Relaxed surfaces of Na4Fe5Si3Ge4O24 (P1)

Miller indices refer to the conventional cell with roughly a = 9.9 Å, b = 8.8 Å, c = 5.4 Å, alpha = 90.3°, beta = 106.8°, gamma = 89.3°. A slab's termination, or an adsorbate's site, needn't be the most stable one. Unless it was free, the lattice is the bulk crystal's, which may come from another functional.

A (1-10) slab (10 Fe, 8 Ge, 8 Na, 48 O and 6 Si atoms, net moment 12 μB), relaxed in r2SCAN+U with the first 40 atoms held:
80
Lattice="5.4502 0 0 -2.4982 13.1207 0 0 0 27.3528" pbc="T T F"
O 2.13 0.911 9.954
Si 0.654 5.54 9.996
O 3.648 7.491 10
O 0.57 11.148 9.953
Ge 2.058 12.083 9.998
O -0.691 4.6 10.056
O 1.935 4.521 10.18
O 3.278 10.842 10.324
Na 0.048 2.229 10.368
Na 1.569 8.78 10.466
Ge 3.388 4.419 11.164
O 0.639 6.661 11.186
Ge -0.66 10.938 11.216
O 4.543 0.156 11.276
Fe 2.794 1.047 11.783
O 3.557 2.831 11.799
Fe -1.098 7.562 11.807
O -0.334 9.368 11.849
O 3.395 5.747 12.293
O -0.662 12.328 12.283
O 1.028 1.685 12.554
O 2.568 8.171 12.595
O 0.851 4.605 13.047
Fe 1.597 6.4 13.064
Fe -2.429 13.045 13.129
O 2.286 11.263 13.153
Fe 2.535 9.604 13.621
O 3.75 0.786 13.706
Ge 1.013 3.02 13.685
O -0.137 7.309 13.691
Na 4.354 5.206 14.42
Na 0.299 11.714 14.387
O -1.386 9.546 14.577
O 2.447 2.915 14.693
O -0.365 2.845 14.782
O 2.385 6.529 14.824
O 1.178 9.364 14.84
O 0.776 0.009 14.912
Si 3.739 1.909 14.891
Si -0.179 8.465 14.854
O 4.745 0.991 6.12
O 0.749 7.62 6.081
O -0.431 4.24 6.524
O 1.007 10.675 6.531
Fe -0.061 6.085 6.876
Fe 1.44 12.523 6.851
Fe 4.95 2.503 6.972
Ge 0.945 9.013 7.099
O 2.314 0.091 7.43
O 3.715 6.703 7.442
Na 2.793 4.631 7.962
O 0.958 2.341 8.067
Na -1.096 11.205 8.067
O 3.523 2.395 8.165
O 2.343 8.893 8.191
O -0.487 8.98 8.191
Si 2.241 1.389 8.405
O 2.484 12.591 8.412
O 0.868 6.102 8.509
Si 3.679 7.963 8.456
O -0.476 7.914 16.341
O 3.559 1.395 16.399
Si -1.772 12.608 16.446
Ge 2.144 6.02 16.46
O 0.74 4.938 16.58
Na 2.97 9.321 16.702
O 2.403 11.571 16.678
O -0.426 11.692 16.668
O 3.43 4.874 16.836
Na 1.64 2.776 16.94
O 0.686 0.733 17.476
O 2.109 7.379 17.539
Ge -0.553 4.902 17.834
Ge 0.961 11.537 17.769
Fe 4.482 1.396 18.044
Fe 0.405 7.992 18.018
O 0.84 9.866 18.305
O -0.514 3.248 18.433
O -0.341 6.374 18.745
O 1.17 12.944 18.773

A (1-10) slab (10 Fe, 8 Ge, 8 Na, 48 O and 6 Si atoms, net moment 12 μB), relaxed in r2SCAN+U with the first 20 atoms held:
80
Lattice="5.4502 0 0 -2.4982 13.1207 0 0 0 27.3528" pbc="T T F"
O 4.745 0.991 6.12
O 0.749 7.62 6.08
O -0.431 4.24 6.524
O 1.007 10.675 6.531
Fe -0.061 6.085 6.875
Fe 1.44 12.523 6.851
Fe 4.949 2.503 6.971
Ge 0.945 9.013 7.098
O 2.314 0.091 7.429
O 3.715 6.703 7.441
Na 2.793 4.631 7.961
O 0.958 2.341 8.066
Na -1.096 11.205 8.067
O 3.523 2.395 8.165
O 2.343 8.893 8.19
O -0.487 8.98 8.191
Si 2.241 1.389 8.404
O 2.484 12.591 8.411
O 0.868 6.102 8.508
Si 3.679 7.963 8.455
O 0.563 11.125 9.927
O 2.127 0.983 9.965
O -0.733 4.585 9.997
Si 0.639 5.493 9.986
O 3.618 7.552 10.011
Ge 2.066 12.037 9.999
O 1.895 4.44 10.174
Na 0.045 2.223 10.321
O 3.281 10.788 10.303
Na 1.537 8.733 10.407
Ge 3.372 4.39 11.143
O 4.542 0.139 11.242
O 0.615 6.622 11.163
Ge -0.655 10.904 11.208
Fe 2.787 1.038 11.773
O 3.582 2.81 11.783
Fe -1.118 7.538 11.794
O -0.309 9.337 11.827
O 3.367 5.724 12.26
O -0.681 12.305 12.255
O 1.027 1.655 12.573
O 2.548 8.138 12.592
O 0.768 4.588 12.988
Fe 1.577 6.363 13.06
O 2.194 11.249 13.072
Fe -2.445 13.01 13.117
Fe 2.488 9.608 13.558
O 3.735 0.795 13.688
Ge 0.997 3.026 13.659
O -0.166 7.31 13.671
Na 0.275 11.712 14.444
Na 4.354 5.192 14.484
O -1.395 9.626 14.475
O 2.47 3.005 14.622
Si 3.715 1.945 14.845
O -0.347 2.82 14.795
O 2.346 6.353 14.803
Si -0.227 8.51 14.785
O 1.167 9.352 14.819
O -1.774 12.919 14.882
O 3.48 1.42 16.348
O -0.563 7.977 16.279
Si -1.846 12.516 16.446
O 0.589 4.93 16.533
Ge 2.039 5.953 16.454
Na 2.896 9.273 16.629
O 2.32 11.503 16.701
O -0.502 11.618 16.715
Na 1.55 2.751 16.889
O 3.274 4.79 16.935
O 0.6 0.694 17.405
O 2.008 7.354 17.474
Ge -0.652 4.86 17.842
Ge 0.891 11.482 17.805
Fe 4.406 1.367 17.993
Fe 0.308 7.975 17.966
O -0.549 3.204 18.426
O 0.769 9.819 18.353
O -0.431 6.357 18.708
O 1.101 12.928 18.754

A (1-10) slab with H added as an adsorbate (10 Fe, 8 Ge, 1 H, 8 Na, 48 O and 6 Si atoms, net moment 11 μB), relaxed in r2SCAN+U with the first 20 atoms held:
81
Lattice="5.4502 0 0 -2.4982 13.1207 0 0 0 27.3528" pbc="T T F"
O -0.341 6.374 6.108
O 1.17 12.944 6.08
O -0.514 3.248 6.42
O 0.84 9.866 6.548
Fe 4.482 1.396 6.809
Fe 0.405 7.992 6.836
Ge -0.553 4.902 7.02
Ge 0.961 11.537 7.084
O 2.109 7.379 7.314
O 0.686 0.733 7.377
Na 1.64 2.776 7.913
O 3.43 4.874 8.017
Na 2.97 9.321 8.151
O 2.403 11.571 8.176
O -0.426 11.692 8.186
O 0.74 4.938 8.273
Ge 2.144 6.02 8.394
Si -1.772 12.608 8.407
O 3.559 1.395 8.455
O -0.476 7.914 8.512
Si 3.762 1.947 9.959
O -0.315 2.847 10.02
O 2.403 6.454 10.04
Si -0.178 8.494 10.004
O 1.2 9.364 9.985
O -1.704 13.054 9.954
O 2.503 2.993 10.162
Na 4.396 5.211 10.346
O -1.364 9.596 10.288
Na 0.326 11.734 10.404
O 3.776 0.815 11.134
Ge 1.04 3.043 11.143
O -0.126 7.322 11.148
Fe 2.535 9.62 11.234
O 2.275 11.275 11.712
Fe -2.397 13.052 11.711
O 0.834 4.615 11.797
Fe 1.614 6.397 11.771
O 2.584 8.179 12.237
O 1.072 1.696 12.26
O 3.406 5.762 12.572
O -0.634 12.333 12.559
Fe 2.83 1.076 13.05
O 3.645 2.835 13.019
Fe -1.082 7.571 13.032
O -0.257 9.364 12.963
O 4.593 0.167 13.581
Ge -0.616 10.923 13.59
Ge 3.414 4.408 13.667
O 0.649 6.642 13.662
Na 1.561 8.751 14.441
Na 0.099 2.25 14.53
O 3.322 10.797 14.495
O 1.923 4.434 14.612
O -0.703 4.614 14.826
Si 0.683 5.502 14.832
O 3.644 7.653 14.813
Ge 2.105 12.041 14.793
O 2.182 1.016 14.859
O 0.596 11.146 14.881
O 0.939 6.078 16.309
Si 2.35 1.477 16.404
Si 3.737 8.029 16.379
O 2.526 12.548 16.399
O 3.679 2.39 16.627
O -0.399 9.013 16.624
O 2.429 8.982 16.713
Na -1.037 11.235 16.707
O 1.109 2.431 16.803
Na 2.848 4.657 16.849
O 3.783 6.743 17.347
O 2.388 0.159 17.388
Ge 0.996 9.036 17.756
Fe -0.384 2.64 17.854
Fe 1.464 12.483 17.932
Fe -0.002 6.112 17.964
O 0.998 10.702 18.341
O -0.354 4.363 18.445
O 0.8 7.656 18.773
O 4.817 0.887 18.888
H 0.108 0.681 19.466

A (1-10) slab with H added as an adsorbate (10 Fe, 8 Ge, 1 H, 8 Na, 48 O and 6 Si atoms, net moment 11 μB), relaxed in r2SCAN+U with the first 20 atoms held:
81
Lattice="5.4502 0 0 -2.4982 13.1207 0 0 0 27.3528" pbc="T T F"
O 4.745 0.991 6.12
O 0.749 7.62 6.08
O -0.431 4.24 6.524
O 1.007 10.675 6.531
Fe -0.061 6.085 6.875
Fe 1.44 12.523 6.851
Fe 4.949 2.503 6.971
Ge 0.945 9.013 7.098
O 2.314 0.091 7.429
O 3.715 6.703 7.441
Na 2.793 4.631 7.961
O 0.958 2.341 8.066
Na -1.096 11.205 8.067
O 3.523 2.395 8.165
O 2.343 8.893 8.19
O -0.487 8.98 8.191
Si 2.241 1.389 8.404
O 2.484 12.591 8.411
O 0.868 6.102 8.508
Si 3.679 7.963 8.455
O 0.57 11.125 9.934
O 2.115 0.99 9.965
O -0.702 4.562 10.02
Si 0.653 5.503 9.994
O 3.639 7.544 10.007
Ge 2.07 12.039 10.001
O 1.922 4.46 10.179
Na 0.033 2.217 10.304
O 3.296 10.797 10.28
Na 1.589 8.753 10.472
O 4.542 0.18 11.209
Ge 3.39 4.393 11.154
O 0.624 6.62 11.18
Ge -0.655 10.9 11.204
Fe 2.778 1.032 11.754
O 3.561 2.817 11.828
Fe -1.127 7.563 11.802
O -0.313 9.357 11.876
O -0.689 12.311 12.246
O 3.421 5.711 12.286
O 1.033 1.635 12.59
O 2.592 8.114 12.575
O 0.847 4.601 13.034
Fe 1.643 6.429 13.042
O 2.213 11.236 13.026
Fe 2.96 12.919 13.076
Ge 1.043 3.018 13.64
O 3.736 0.76 13.704
O -0.063 7.333 13.737
Fe 2.56 9.585 13.681
Na 0.222 11.588 14.282
Na 4.439 5.232 14.39
O 2.486 2.947 14.678
O -1.29 9.595 14.668
Si 3.767 1.928 14.811
O -0.306 2.811 14.803
O 2.448 6.325 14.851
Si -0.124 8.49 14.898
O -1.828 12.914 14.958
O 1.269 9.31 15.055
O 3.595 1.402 16.365
O -0.488 7.819 16.366
Ge 2.108 5.913 16.469
Si -1.742 12.471 16.47
O 0.636 4.903 16.565
Na 2.991 9.089 16.616
O -0.329 11.652 16.646
Na 1.645 2.787 16.812
O 3.288 4.707 17.048
O 2.54 11.392 16.971
O 0.74 0.589 17.558
O 2.073 7.254 17.583
Ge 0.97 11.283 17.736
Fe 4.573 1.453 17.908
Ge -0.599 4.848 17.852
Fe 0.358 7.852 18.021
O -0.426 3.174 18.457
O 0.74 9.748 18.465
O 1.013 12.863 18.743
H 2.579 0.018 18.81
O -0.382 6.269 18.821

A (1-10) slab with H added as an adsorbate (10 Fe, 8 Ge, 1 H, 8 Na, 48 O and 6 Si atoms, net moment 11 μB), relaxed in r2SCAN+U with the first 20 atoms held:
81
Lattice="5.4502 0 0 -2.4982 13.1207 0 0 0 27.3528" pbc="T T F"
O -0.341 6.374 6.108
O 1.17 12.944 6.08
O -0.514 3.248 6.42
O 0.84 9.866 6.548
Fe 4.482 1.396 6.809
Fe 0.405 7.992 6.836
Ge -0.553 4.902 7.02
Ge 0.961 11.537 7.084
O 2.109 7.379 7.314
O 0.686 0.733 7.377
Na 1.64 2.776 7.913
O 3.43 4.874 8.017
Na 2.97 9.321 8.151
O 2.403 11.571 8.176
O -0.426 11.692 8.186
O 0.74 4.938 8.273
Ge 2.144 6.02 8.394
Si -1.772 12.608 8.407
O 3.559 1.395 8.455
O -0.476 7.914 8.512
Si 3.763 1.956 9.952
O -0.317 2.858 10.011
O 2.4 6.452 10.043
Si -0.176 8.494 10.006
O 1.205 9.358 9.984
O -1.704 13.053 9.954
O 2.504 3.002 10.155
O -1.36 9.599 10.289
Na 4.394 5.223 10.356
Na 0.312 11.719 10.412
O 3.777 0.819 11.123
Ge 1.04 3.055 11.13
O -0.125 7.331 11.159
Fe 2.538 9.62 11.234
O 2.265 11.273 11.704
Fe -2.403 13.042 11.709
O 0.834 4.62 11.804
Fe 1.614 6.41 11.775
O 1.071 1.7 12.238
O 2.587 8.183 12.25
O 3.405 5.773 12.595
O -0.645 12.344 12.574
Fe 2.835 1.071 13.009
O 3.661 2.846 12.988
O -0.269 9.385 12.987
Fe -1.08 7.595 13.055
O 4.575 0.159 13.561
Ge -0.628 10.943 13.627
Ge 3.42 4.403 13.662
O 0.662 6.652 13.679
Na 0.074 2.188 14.368
Na 1.562 8.785 14.503
O 3.3 10.823 14.513
O 1.923 4.406 14.617
O 2.189 1.118 14.82
O -0.691 4.611 14.829
Si 0.699 5.508 14.833
O 3.674 7.66 14.848
Ge 2.093 12.077 14.835
O 0.583 11.183 14.901
O 0.994 6.027 16.324
Si 2.332 1.478 16.381
Si 3.818 8.093 16.402
O 2.497 12.659 16.402
H 1.062 3.331 16.465
O -0.294 9.045 16.581
O 0.915 2.403 16.701
O 3.489 2.557 16.718
O 2.523 9.053 16.747
Na 3.119 4.854 16.771
Na -1.081 11.259 16.835
O 2.317 0.189 17.333
O 3.888 6.83 17.397
Ge 1.066 9.12 17.773
Fe 0.086 6.141 18.011
Fe 1.456 12.629 18.018
Fe 4.845 2.565 18.072
O 1.017 10.771 18.333
O -0.309 4.365 18.394
O 0.897 7.702 18.75
O 4.673 0.954 18.871

A (1-10) slab with H added as an adsorbate (10 Fe, 8 Ge, 1 H, 8 Na, 48 O and 6 Si atoms, net moment 11 μB), relaxed in r2SCAN+U with the first 20 atoms held:
81
Lattice="5.4502 0 0 -2.4982 13.1207 0 0 0 27.3528" pbc="T T F"
O -0.341 6.374 6.108
O 1.17 12.944 6.08
O -0.514 3.248 6.42
O 0.84 9.866 6.548
Fe 4.482 1.396 6.809
Fe 0.405 7.992 6.836
Ge -0.553 4.902 7.02
Ge 0.961 11.537 7.084
O 2.109 7.379 7.314
O 0.686 0.733 7.377
Na 1.64 2.776 7.913
O 3.43 4.874 8.017
Na 2.97 9.321 8.151
O 2.403 11.571 8.176
O -0.426 11.692 8.186
O 0.74 4.938 8.273
Ge 2.144 6.02 8.394
Si -1.772 12.608 8.407
O 3.559 1.395 8.455
O -0.476 7.914 8.512
Si 3.75 1.947 9.962
O -0.338 2.863 10.036
O 2.413 6.452 10.038
Si -0.164 8.498 9.999
O 1.223 9.351 9.968
O -1.713 13.051 9.956
O 2.479 2.981 10.157
Na 4.41 5.215 10.34
O -1.338 9.612 10.287
Na 0.307 11.739 10.416
O 3.766 0.81 11.13
O -0.11 7.329 11.148
Ge 1.028 3.039 11.151
Fe 2.552 9.623 11.218
O 2.263 11.27 11.692
Fe -2.422 13.058 11.715
O 0.85 4.615 11.813
Fe 1.636 6.395 11.767
O 2.615 8.178 12.233
O 1.042 1.688 12.26
O 3.431 5.77 12.572
O -0.658 12.327 12.573
O 3.613 2.84 13.005
Fe -1.056 7.574 13.018
O -0.261 9.366 12.974
Fe 2.797 1.073 13.067
O 4.542 0.132 13.581
Ge -0.642 10.923 13.608
Ge 3.435 4.411 13.663
O 0.68 6.668 13.661
Na 1.638 8.799 14.321
O 3.274 10.766 14.469
Na 0.02 2.206 14.63
O 1.982 4.507 14.657
O 2.114 1.048 14.842
O -0.659 4.607 14.788
Si 0.7 5.518 14.814
Ge 2.08 12.034 14.83
O 3.718 7.626 14.861
O 0.567 11.12 14.907
O 0.861 6.109 16.314
Si 2.392 1.5 16.385
Si 3.685 8.038 16.401
O 2.54 12.529 16.408
O 3.783 2.352 16.474
O 2.331 8.96 16.606
O -0.521 9.056 16.811
Na -1.012 11.366 16.766
O 1.22 2.529 16.85
Na 2.755 4.451 16.895
O 2.425 0.18 17.336
O 3.654 6.817 17.48
Ge 0.99 9.199 17.7
Fe -0.359 2.481 17.868
Fe -0.15 5.976 17.879
Fe 1.536 12.662 18.029
O -0.501 4.31 18.392
O 1.044 10.749 18.409
H 1.91 7.33 18.675
O 0.987 7.65 18.703
O 4.809 0.957 18.831

A (1-10) slab with H added as an adsorbate (10 Fe, 8 Ge, 1 H, 8 Na, 48 O and 6 Si atoms, net moment 11 μB), relaxed in r2SCAN+U with the first 20 atoms held:
81
Lattice="5.4502 0 0 -2.4982 13.1207 0 0 0 27.3528" pbc="T T F"
O -0.341 6.374 6.108
O 1.17 12.944 6.08
O -0.514 3.248 6.42
O 0.84 9.866 6.548
Fe 4.482 1.396 6.809
Fe 0.405 7.992 6.836
Ge -0.553 4.902 7.02
Ge 0.961 11.537 7.084
O 2.109 7.379 7.314
O 0.686 0.733 7.377
Na 1.64 2.776 7.913
O 3.43 4.874 8.017
Na 2.97 9.321 8.151
O 2.403 11.571 8.176
O -0.426 11.692 8.186
O 0.74 4.938 8.273
Ge 2.144 6.02 8.394
Si -1.772 12.608 8.407
O 3.559 1.395 8.455
O -0.476 7.914 8.512
Si 3.757 1.944 9.96
O -0.326 2.854 10.023
O 2.409 6.457 10.037
Si -0.168 8.497 10.001
O 1.213 9.359 9.973
O -1.704 13.047 9.957
O 2.492 2.983 10.159
Na 4.411 5.217 10.328
O -1.346 9.608 10.291
Na 0.317 11.731 10.411
O 3.778 0.803 11.126
Ge 1.033 3.039 11.143
O -0.113 7.329 11.15
Fe 2.546 9.621 11.224
O 2.263 11.268 11.699
Fe -2.409 13.049 11.714
O 0.839 4.617 11.797
Fe 1.624 6.401 11.766
O 2.598 8.177 12.233
O 1.061 1.689 12.257
O 3.423 5.766 12.554
O -0.655 12.332 12.581
O 3.657 2.831 12.974
Fe -1.071 7.577 13.026
O -0.257 9.366 12.979
Fe 2.821 1.069 13.05
O 4.566 0.143 13.584
Ge 3.429 4.397 13.624
Ge -0.636 10.921 13.615
O 0.665 6.651 13.681
Na 1.595 8.788 14.408
O 3.284 10.77 14.486
Na 0.072 2.225 14.575
O 1.942 4.426 14.579
O 2.175 1.098 14.849
O -0.698 4.605 14.799
Si 0.694 5.473 14.803
O 3.655 7.628 14.822
Ge 2.092 12.039 14.83
O 0.573 11.146 14.904
O 0.952 5.976 16.324
Si 2.41 1.501 16.404
Si 3.72 8.012 16.38
O 2.552 12.552 16.409
O 3.778 2.394 16.567
O 2.385 8.913 16.704
O -0.437 9.002 16.671
Na 2.872 4.573 16.761
Na -1.005 11.286 16.779
O 1.215 2.513 16.865
O 2.431 0.168 17.333
O 3.799 6.699 17.343
Ge 0.983 9.085 17.771
Fe -0.323 2.35 17.882
Fe 0.038 6.174 17.927
Fe 1.516 12.567 18.011
O 1.006 10.713 18.36
O -0.332 4.321 18.625
O 0.805 7.657 18.766
O 4.807 0.869 18.857
H -0.593 4.329 19.553

A (1-10) slab with H added as an adsorbate (10 Fe, 8 Ge, 1 H, 8 Na, 48 O and 6 Si atoms, net moment 11 μB), relaxed in r2SCAN+U with the first 20 atoms held:
81
Lattice="5.4502 0 0 -2.4982 13.1207 0 0 0 27.3528" pbc="T T F"
O -0.341 6.374 6.108
O 1.17 12.944 6.08
O -0.514 3.248 6.42
O 0.84 9.866 6.548
Fe 4.482 1.396 6.809
Fe 0.405 7.992 6.836
Ge -0.553 4.902 7.02
Ge 0.961 11.537 7.084
O 2.109 7.379 7.314
O 0.686 0.733 7.377
Na 1.64 2.776 7.913
O 3.43 4.874 8.017
Na 2.97 9.321 8.151
O 2.403 11.571 8.176
O -0.426 11.692 8.186
O 0.74 4.938 8.273
Ge 2.144 6.02 8.394
Si -1.772 12.608 8.407
O 3.559 1.395 8.455
O -0.476 7.914 8.512
Si 3.762 1.946 9.959
O -0.317 2.848 10.022
O 2.402 6.452 10.04
Si -0.176 8.494 10.004
O 1.202 9.364 9.984
O -1.704 13.053 9.954
O 2.501 2.989 10.164
Na 4.398 5.21 10.345
O -1.361 9.598 10.289
Na 0.326 11.734 10.405
O 3.78 0.812 11.131
Ge 1.039 3.041 11.145
O -0.123 7.321 11.147
Fe 2.537 9.621 11.232
O 2.275 11.275 11.715
Fe -2.401 13.053 11.709
O 0.834 4.613 11.8
Fe 1.616 6.395 11.77
O 2.589 8.176 12.234
O 1.07 1.695 12.263
O 3.413 5.759 12.569
O -0.631 12.336 12.563
O 3.643 2.834 13.018
Fe -1.077 7.569 13.028
O -0.252 9.363 12.956
Fe 2.828 1.076 13.052
O 4.588 0.163 13.583
Ge -0.611 10.921 13.585
Ge 3.423 4.409 13.666
O 0.654 6.643 13.664
Na 1.569 8.756 14.429
O 3.325 10.789 14.487
Na 0.087 2.244 14.555
O 1.937 4.441 14.616
O -0.692 4.61 14.822
Si 0.691 5.502 14.832
O 3.647 7.651 14.809
Ge 2.111 12.035 14.792
O 2.172 1.026 14.862
O 0.602 11.138 14.877
O 0.939 6.076 16.313
Si 2.392 1.483 16.4
Si 3.728 8.02 16.376
O 2.533 12.534 16.4
O 3.76 2.351 16.575
O -0.415 9.012 16.632
O 2.413 8.967 16.702
Na -1.022 11.236 16.704
O 1.195 2.478 16.845
Na 2.843 4.63 16.859
O 3.773 6.732 17.341
O 2.41 0.165 17.387
Fe -0.346 2.633 17.846
Ge 0.988 9.028 17.754
Fe 1.477 12.479 17.937
Fe -0.011 6.106 17.959
O 1.004 10.696 18.339
O -0.374 4.356 18.435
O 0.792 7.651 18.774
O 4.834 0.89 18.888
H 0.117 0.687 19.477

A (1-10) slab (10 Fe, 8 Ge, 8 Na, 48 O and 6 Si atoms, net moment 12 μB), relaxed in r2SCAN+U with the first 20 atoms held:
80
Lattice="5.4502 0 0 -2.4982 13.1207 0 0 0 27.3528" pbc="T T F"
O -0.341 6.374 6.108
O 1.17 12.944 6.08
O -0.514 3.248 6.42
O 0.84 9.866 6.548
Fe 4.482 1.396 6.809
Fe 0.405 7.992 6.836
Ge -0.553 4.902 7.02
Ge 0.961 11.537 7.084
O 2.109 7.379 7.314
O 0.686 0.733 7.377
Na 1.64 2.776 7.913
O 3.43 4.874 8.017
Na 2.97 9.321 8.151
O 2.403 11.571 8.176
O -0.426 11.692 8.186
O 0.74 4.938 8.273
Ge 2.144 6.02 8.394
Si -1.772 12.608 8.407
O 3.559 1.395 8.455
O -0.476 7.914 8.512
Si 3.76 1.947 9.958
O -0.32 2.849 10.022
O 2.406 6.454 10.039
Si -0.174 8.497 10.002
O 1.206 9.363 9.98
O -1.704 13.053 9.955
O 2.497 2.989 10.16
Na 4.403 5.216 10.34
O -1.357 9.602 10.289
Na 0.319 11.735 10.41
O 3.776 0.813 11.131
Ge 1.037 3.043 11.141
O -0.12 7.326 11.148
Fe 2.538 9.624 11.229
O 2.27 11.277 11.707
Fe -2.404 13.054 11.711
O 0.837 4.616 11.797
Fe 1.62 6.399 11.768
O 2.593 8.181 12.235
O 1.07 1.699 12.263
O 3.416 5.765 12.568
O -0.643 12.346 12.582
O 3.659 2.84 12.992
Fe -1.071 7.577 13.027
O -0.245 9.37 12.961
Fe 2.83 1.084 13.052
O 4.578 0.161 13.578
Ge -0.623 10.922 13.597
Ge 3.425 4.406 13.652
O 0.661 6.641 13.663
Na 1.581 8.762 14.434
Na 0.099 2.247 14.521
O 3.298 10.776 14.471
O 1.937 4.424 14.602
O -0.692 4.602 14.814
Si 0.695 5.488 14.815
O 3.67 7.652 14.812
Ge 2.1 12.035 14.795
O 2.196 1.114 14.871
O 0.58 11.155 14.89
O 0.957 6.051 16.301
Si 2.327 1.475 16.445
Si 3.748 8.031 16.378
O 2.548 12.557 16.38
O -0.399 9.018 16.644
O 3.627 2.451 16.694
O 2.424 8.955 16.701
O 1.059 2.418 16.844
Na 2.872 4.663 16.844
Na -1.029 11.239 16.77
O 3.802 6.731 17.337
O 2.399 0.133 17.354
Ge 1.01 9.059 17.767
Fe -0.421 2.547 17.908
Fe 0.016 6.107 17.93
Fe 1.516 12.553 17.949
O -0.377 4.283 18.348
O 1.049 10.721 18.33
O 4.824 1.004 18.702
O 0.812 7.639 18.746
